Relaxed structures: P-1 Mg2V2O7(001) on Fm-3m LiI(110)

4 cells of Mg2V2O7(001) on 4 of LiI(110), with [010] along [1-1-1]; the film is strained by +0.8% and −4.3% in the plane and +1.2% along its normal. The learned potential PET-MAD placed the film on the substrate, for up to three pairs of terminations. DFT then relaxed up to 6 Å on each side of the interface, with the rest of the substrate held and the rest of the film rigid, and the same atoms of each slab alone.

The interface (36 I, 36 Li, 32 Mg, 112 O and 32 V atoms), relaxed in r2SCAN+rVV10:
248
Lattice="8.443 5.9701 0 -8.443 5.9701 0 0 0 51.84" pbc="T T F"
I -4.214 2.985 6.665
I 0.007 2.985 6.665
I -4.214 8.955 6.665
I 0.007 8.955 6.665
Li 0.002 0.009 7.092
Li -4.22 5.979 7.092
Li 0.002 5.979 7.092
Li 4.223 5.979 7.092
Li -2.101 2.994 8.589
Li 2.121 2.994 8.589
Li -2.101 8.965 8.589
Li 2.121 8.965 8.589
I -6.33 5.973 8.874
I -2.108 5.973 8.874
I 2.113 5.973 8.874
I 6.335 5.973 8.874
I -0.002 2.979 10.918
I -4.223 8.949 10.918
I -0.002 8.949 10.918
I 4.22 8.949 10.918
Li 0.001 0.003 11.005
Li -4.221 5.973 11.005
Li 0.001 5.973 11.005
Li 4.222 5.973 11.005
Li -2.111 2.985 13.003
Li 2.111 2.985 13.003
I -6.332 5.97 13.003
I -2.111 5.97 13.003
I 2.111 5.97 13.003
I 6.332 5.97 13.003
Li -2.111 8.955 13.003
Li 2.111 8.955 13.003
Li 0 0 15.114
I -4.222 2.985 15.114
I 0 2.985 15.114
I 4.221 2.985 15.114
Li -4.221 5.97 15.114
Li 0 5.97 15.114
Li 4.221 5.97 15.114
I 0 8.955 15.114
Li -2.111 2.985 17.225
Li 2.111 2.985 17.225
I -6.332 5.97 17.225
I -2.111 5.97 17.225
I 2.111 5.97 17.225
I 6.332 5.97 17.225
Li -2.111 8.955 17.225
Li 2.111 8.955 17.225
I -0.012 8.977 19.231
Li 0.022 0.041 19.29
I 0.018 3.003 19.293
I -4.169 8.974 19.323
Li -4.19 5.934 19.389
Li 4.249 5.941 19.369
Li -0.036 5.997 19.363
I 4.237 8.906 19.354
I -6.362 6.057 21.245
Li 2.044 9.143 21.311
Li -1.97 2.97 21.392
Li 2.16 3 21.428
I -2.017 5.835 21.446
Li -2.092 8.727 21.387
I 2.23 5.95 21.525
I 6.28 6.056 21.721
I 0.029 8.708 23.172
I 0.161 2.782 23.489
I -4.464 3.615 23.534
Li 0.258 5.681 23.529
Li 4.204 6.828 23.49
I -4.137 8.928 23.457
Li -5.177 6.403 23.783
Li -1.19 11.014 24.291
O -6.195 6.334 25.446
O 4.336 7.197 25.435
O 0.145 5.415 25.47
O 7.026 6.755 25.715
O -1.794 9.821 25.668
O -3.536 6.109 25.824
O 2.758 4.671 25.928
Mg 0.53 1.296 26
Mg 2.797 8.636 26.002
Mg 4.67 4.098 26.069
Mg -1.628 5.91 26.192
O 0.862 9.158 26.162
V 1.22 4.542 26.495
V -5.008 5.837 26.561
V 5.576 6.976 26.556
V -0.696 9.024 26.683
O 0.897 2.939 27.029
O -5.112 4.234 27.119
O -1.095 7.441 27.243
O -1.645 4.451 27.45
O 5.212 5.55 27.399
O -3.803 8.726 27.433
O -7.893 6.077 27.594
O 2.652 7.455 27.556
O -2.896 2.091 27.999
O 1.191 5.22 28.174
O -5.156 6.582 28.195
O -0.865 9.752 28.309
V -2.211 3.605 28.734
V 2.032 6.668 28.841
V -4.344 8.071 28.825
V -0.034 11.222 28.881
Mg 1.038 3.404 29.301
Mg -5.269 4.828 29.373
Mg 5.259 6.306 29.394
Mg -1.068 7.869 29.373
O 3.014 3.175 29.584
O -3.297 4.596 29.605
O 0.913 7.674 29.64
O -0.888 3.208 29.705
O 7.243 6.186 29.69
O 3.327 6.232 29.847
O -3 7.705 29.787
O 1.259 10.741 29.866
O 0.977 1.726 30.689
O 5.188 4.662 30.68
O -1.141 6.177 30.686
O 3.08 9.159 30.691
O 5.503 7.808 30.848
O 1.275 4.798 30.869
O -5.032 6.317 30.866
O -0.823 9.266 30.917
Mg -0.949 1.605 31.147
Mg 3.272 4.59 31.147
Mg -3.06 6.083 31.147
Mg 1.161 9.068 31.147
V 0.149 5.766 31.699
V -6.183 7.258 31.699
V 4.371 8.751 31.699
V -1.962 10.243 31.699
O 2.967 2.796 32.399
O -3.365 4.288 32.399
O 7.188 5.781 32.399
O 0.856 7.273 32.399
O -0.37 4.931 33.014
O -6.703 6.424 33.014
O 3.851 7.916 33.014
O -2.481 9.409 33.014
O -0.825 2.142 33.139
O 3.396 5.127 33.139
O -2.936 6.62 33.139
O 1.286 9.605 33.139
V 3.07 3.652 33.981
V -3.262 5.144 33.981
V 7.292 6.637 33.981
V 0.959 8.13 33.981
Mg -0.373 3.59 34.441
Mg -6.705 5.083 34.441
Mg 3.848 6.575 34.441
Mg -2.484 8.068 34.441
O 1.566 3.643 34.674
O -4.766 5.136 34.674
O 5.788 6.628 34.674
O -0.544 8.121 34.674
O -2.261 4.045 34.964
O 1.96 7.03 34.964
O -4.372 8.522 34.964
O -0.15 11.508 34.964
O -0.638 1.929 35.697
O 3.583 4.914 35.697
O -2.749 6.407 35.697
O 1.472 9.392 35.697
O -0.245 5.311 35.984
O -6.577 6.804 35.984
O 3.977 8.296 35.984
O -2.355 9.789 35.984
Mg -2.525 2.385 36.216
Mg 1.696 5.37 36.216
Mg -4.636 6.862 36.216
Mg -0.415 9.847 36.216
V 0.363 0.83 36.68
V 4.585 3.815 36.68
V -1.747 5.307 36.68
V 2.474 8.292 36.68
O -2.079 3.833 37.52
O 2.142 6.819 37.52
O -4.19 8.311 37.52
O 0.032 11.296 37.52
O 1.693 4.033 37.648
O -4.639 5.525 37.648
O 5.915 7.018 37.648
O -0.418 8.51 37.648
O 0.476 1.685 38.258
O 4.697 4.67 38.258
O -1.635 6.163 38.258
O 2.587 9.148 38.258
V 1.171 3.197 38.96
V -5.161 4.69 38.96
V 5.392 6.183 38.96
V -0.94 7.675 38.96
Mg -1.953 4.37 39.516
Mg -8.285 5.862 39.516
Mg 2.269 7.355 39.516
Mg -4.063 8.847 39.516
O 0 4.114 39.791
O -6.333 5.607 39.791
O 4.221 7.099 39.791
O -2.111 8.592 39.791
O 2.45 2.791 39.979
O -3.882 4.283 39.979
O 6.672 5.776 39.979
O 0.34 7.268 39.979
O -2.043 2.731 40.849
O 2.178 5.716 40.849
O -4.154 7.208 40.849
O 0.068 10.193 40.849
O 0.41 1.322 41.009
O 4.631 4.307 41.009
O -1.701 5.799 41.009
O 2.521 8.784 41.009
Mg 0.263 5.573 41.329
Mg -6.069 7.066 41.329
Mg 4.485 8.558 41.329
Mg -1.848 10.051 41.329
V -0.705 2.33 41.808
V 3.516 5.315 41.808
V -2.816 6.807 41.808
V 1.405 9.792 41.808
O 0.075 3.792 42.49
O -6.258 5.285 42.49
O 4.296 6.777 42.49
O -2.036 8.27 42.49
O -1.268 1.544 43.119
O 2.953 4.529 43.119
O -3.379 6.021 43.119
O 0.842 9.006 43.119
O -3.98 3.127 43.546
O 0.242 6.112 43.546
O -6.091 7.604 43.546
O -1.869 10.589 43.546
V -0.043 4.534 44.148
V -6.375 6.026 44.148
V 4.178 7.519 44.148
V -2.154 9.011 44.148
Mg 2.881 3.229 44.521
Mg -3.451 4.722 44.521
Mg 7.103 6.215 44.521
Mg 0.77 7.707 44.521
O -1.546 4.424 44.87
O -7.878 5.917 44.87
O 2.676 7.409 44.87
O -3.657 8.902 44.87
O 1.149 3.951 45.162
O -5.184 5.444 45.162
O 5.37 6.936 45.162
O -0.962 8.429 45.162

The strained slab of P-1 Mg2V2O7(001) alone (32 Mg, 112 O and 32 V atoms), relaxed in r2SCAN+rVV10:
176
Lattice="8.443 5.9701 0 -8.443 5.9701 0 0 0 33.6" pbc="T T F"
O 0.183 5.012 6.964
O -6.149 6.505 6.964
O 4.404 7.997 6.964
O -1.928 9.49 6.964
O -1.35 1.543 7.265
O 2.872 4.528 7.265
O -3.46 6.021 7.265
O 0.761 9.006 7.265
Mg 0.559 1.257 7.603
Mg 4.781 4.242 7.603
Mg -1.551 5.734 7.603
Mg 2.67 8.72 7.603
V 1.368 4.426 7.986
V -4.965 5.918 7.986
V 5.589 7.411 7.986
V -0.743 8.904 7.986
O 1.079 2.846 8.593
O -5.254 4.339 8.593
O 5.3 5.831 8.593
O -1.032 7.324 8.593
O -1.616 4.433 9.007
O -7.948 5.926 9.007
O 2.606 7.418 9.007
O -3.727 8.911 9.007
O -2.964 2.188 9.639
O 1.258 5.173 9.639
O -5.075 6.665 9.639
O -0.853 9.65 9.639
V -2.186 3.652 10.321
V 2.036 6.638 10.321
V -4.297 8.13 10.321
V -0.075 11.115 10.321
Mg 1.065 3.386 10.805
Mg -5.267 4.879 10.805
Mg 5.287 6.371 10.805
Mg -1.045 7.864 10.805
O 3.033 3.17 11.122
O -3.299 4.662 11.122
O 7.254 6.155 11.122
O 0.922 7.647 11.122
O -0.852 3.243 11.283
O 3.369 6.228 11.283
O -2.963 7.72 11.283
O 1.259 10.706 11.282
O 0.99 1.706 12.154
O 5.212 4.691 12.154
O -1.12 6.183 12.154
O 3.101 9.168 12.154
O 1.307 4.829 12.336
O -5.026 6.321 12.336
O 5.528 7.814 12.336
O -0.804 9.306 12.336
Mg -0.931 1.618 12.617
Mg 3.291 4.603 12.617
Mg -3.041 6.096 12.617
Mg 1.18 9.081 12.617
V 0.168 5.779 13.169
V -6.165 7.271 13.169
V 4.389 8.764 13.169
V -1.943 10.256 13.169
O 2.986 2.809 13.87
O -3.347 4.301 13.87
O 7.207 5.794 13.87
O 0.875 7.286 13.87
O -0.352 4.944 14.484
O -6.684 6.436 14.484
O 3.87 7.929 14.484
O -2.462 9.422 14.484
O -0.806 2.155 14.61
O 3.415 5.14 14.61
O -2.917 6.633 14.61
O 1.304 9.618 14.61
V 3.089 3.665 15.451
V -3.244 5.157 15.451
V 7.31 6.65 15.451
V 0.978 8.142 15.451
Mg -0.354 3.603 15.912
Mg -6.687 5.096 15.912
Mg 3.867 6.588 15.912
Mg -2.465 8.081 15.912
O 1.585 3.656 16.144
O -4.747 5.149 16.144
O 5.806 6.641 16.144
O -0.526 8.134 16.144
O -2.243 4.058 16.435
O 1.979 7.043 16.435
O -4.353 8.535 16.435
O -0.132 11.52 16.435
O -0.62 1.942 17.167
O 3.602 4.927 17.167
O -2.731 6.42 17.167
O 1.491 9.405 17.167
O -0.226 5.324 17.454
O -6.558 6.817 17.454
O 3.996 8.309 17.454
O -2.337 9.802 17.454
Mg -2.507 2.398 17.686
Mg 1.715 5.383 17.686
Mg -4.618 6.875 17.686
Mg -0.396 9.86 17.686
V 0.382 0.843 18.151
V 4.604 3.828 18.151
V -1.729 5.32 18.151
V 2.493 8.305 18.151
O -2.061 3.846 18.99
O 2.161 6.831 18.99
O -4.171 8.324 18.99
O 0.05 11.309 18.99
O 1.712 4.046 19.118
O -4.62 5.538 19.118
O 5.933 7.031 19.118
O -0.399 8.523 19.118
O 0.495 1.698 19.729
O 4.716 4.683 19.729
O -1.616 6.176 19.729
O 2.605 9.161 19.729
V 1.189 3.21 20.431
V -5.143 4.703 20.431
V 5.411 6.195 20.431
V -0.921 7.688 20.431
Mg -1.934 4.383 20.986
Mg -8.266 5.875 20.986
Mg 2.288 7.368 20.986
Mg -4.045 8.86 20.986
O 0.018 4.127 21.261
O -6.314 5.62 21.261
O 4.24 7.112 21.261
O -2.093 8.605 21.261
O 2.469 2.804 21.449
O -3.863 4.296 21.449
O 6.69 5.789 21.449
O 0.358 7.281 21.449
O -2.025 2.744 22.319
O 2.197 5.729 22.319
O -4.135 7.221 22.319
O 0.086 10.206 22.319
O 0.429 1.335 22.48
O 4.65 4.319 22.48
O -1.682 5.812 22.48
O 2.539 8.797 22.48
Mg 0.282 5.586 22.799
Mg -6.05 7.079 22.799
Mg 4.503 8.571 22.799
Mg -1.829 10.064 22.799
V -0.687 2.343 23.278
V 3.535 5.328 23.278
V -2.797 6.82 23.278
V 1.424 9.805 23.278
O 0.093 3.805 23.961
O -6.239 5.298 23.961
O 4.315 6.79 23.961
O -2.018 8.283 23.961
O -1.25 1.557 24.59
O 2.972 4.542 24.59
O -3.361 6.034 24.59
O 0.861 9.019 24.59
O -3.961 3.14 25.016
O 0.26 6.125 25.016
O -6.072 7.617 25.016
O -1.85 10.602 25.016
V -0.025 4.546 25.618
V -6.357 6.039 25.618
V 4.197 7.531 25.618
V -2.135 9.024 25.618
Mg 2.9 3.242 25.991
Mg -3.433 4.735 25.991
Mg 7.121 6.228 25.991
Mg 0.789 7.72 25.991
O -1.527 4.437 26.34
O -7.859 5.93 26.34
O 2.694 7.422 26.34
O -3.638 8.915 26.34
O 1.167 3.964 26.632
O -5.165 5.457 26.632
O 5.389 6.949 26.632
O -0.943 8.442 26.632
